Relaxed surfaces of Y3CdN (Imma)

Miller indices refer to the conventional cell with roughly a = 6.8 Å, b = 9.6 Å, c = 6.8 Å. A slab's termination, or an adsorbate's site, needn't be the most stable one. Unless it was free, the lattice is the bulk crystal's, which may come from another functional.

A (101) slab (6 Cd, 6 N and 18 Y atoms), relaxed in r2SCAN with the first 10 atoms held:
30
Lattice="6.8033 0 0 -0.0246 6.8032 0 0 0 27.6165" pbc="T T F"
Cd 3.389 0.012 12.5
Cd 6.757 3.435 12.469
Y 3.545 3.604 12.485
Y 6.577 6.647 12.485
Y 1.486 1.909 14.641
N 6.773 0.03 14.894
Y 4.887 1.552 14.894
N 3.359 3.432 14.894
Y 1.83 5.312 14.894
Y 5.232 4.955 15.147
Y 0.063 0.092 7.77
Y 3.298 3.338 7.77
Cd 3.367 0.035 8.016
Cd 6.783 3.41 8.018
Y 5.031 5.155 9.918
N 6.801 0.024 10.052
Y 5.123 1.755 10.128
N 3.365 3.404 10.052
Y 1.628 5.076 10.128
Y 1.723 1.672 10.302
Cd 3.376 0.026 17.322
Y 0.098 0.183 17.323
Y 3.207 3.303 17.323
Cd 6.774 3.418 17.338
N 6.785 0.04 19.637
N 3.349 3.42 19.637
Y 4.875 5.311 19.656
Y 5.224 1.916 19.775
Y 1.467 4.974 19.775
Y 1.827 1.569 19.932

A (010) slab (6 Cd, 6 N and 18 Y atoms), relaxed in r2SCAN with the first 10 atoms held:
30
Lattice="6.8003 0 0 0 6.8308 0 0 0 27.5581" pbc="T T F"
Y 0.357 0 12.452
Cd 3.422 0 12.452
Y 3.043 3.415 12.452
Cd 6.779 3.415 12.452
Y 5.1 1.708 14.6
Y 5.1 5.123 14.6
N 0 0 14.853
N 3.4 3.415 14.853
Y 1.7 1.708 15.106
Y 1.7 5.123 15.106
Y 6.655 0 7.741
Y 3.545 3.415 7.741
Cd 3.415 0 7.977
Cd 6.785 3.415 7.977
Y 1.7 1.708 9.906
Y 1.7 5.123 9.906
N 6.784 0 10.02
N 3.416 3.415 10.02
Y 5.1 1.708 10.266
Y 5.1 5.123 10.266
Cd 3.381 0 17.29
Y 6.518 0 17.268
Cd 0.019 3.415 17.29
Y 3.683 3.415 17.268
N 6.773 0 19.577
Y 1.7 1.708 19.58
N 3.427 3.415 19.577
Y 1.7 5.123 19.58
Y 5.1 1.708 19.863
Y 5.1 5.123 19.863

A (112) slab (8 Cd, 8 N and 24 Y atoms), relaxed in r2SCAN with the first 15 atoms held:
40
Lattice="6.8033 0 0 3.3494 11.2994 0 0 0 26.6784" pbc="T T F"
Y 4.915 0.584 11.393
Y 3.545 6.343 11.621
Cd 6.757 6.184 11.679
Y 1.513 0.369 11.774
N 6.748 10.292 12.423
Y 8.634 8.916 13.072
Y 6.602 2.942 13.225
Cd 3.389 3.101 13.167
Y 5.232 8.701 13.453
N 3.359 7.215 13.874
Y 8.289 5.73 14.295
Y 3.57 0.189 14.523
Cd 6.782 0.03 14.581
Y 4.887 5.515 14.676
N 6.773 4.139 15.325
Y 8.208 9.386 7.59
N 6.789 7.999 8.302
Y 4.747 6.947 8.458
Cd 3.499 0.978 8.824
Y 6.985 1.121 8.8
Y 8.21 6.289 8.854
N 3.425 5.261 9.595
Y 5.267 3.826 10.034
Cd 3.245 9.286 10.217
Y 6.518 9.073 10.345
Y 1.962 3.489 10.46
N 6.832 2.048 10.872
Y 1.908 2.803 15.947
Y 3.053 8.044 16.125
Cd 6.651 8.214 16.146
Y 5.294 2.455 16.264
N 3.406 1.059 16.851
Y 4.851 10.908 17.177
Y 6.924 5.233 17.392
Cd 3.544 5.088 17.493
Y 8.275 10.523 17.801
N 3.399 9.308 17.979
Cd 6.816 1.984 18.722
Y 3.31 2.071 18.857
Y 4.826 8.102 18.889
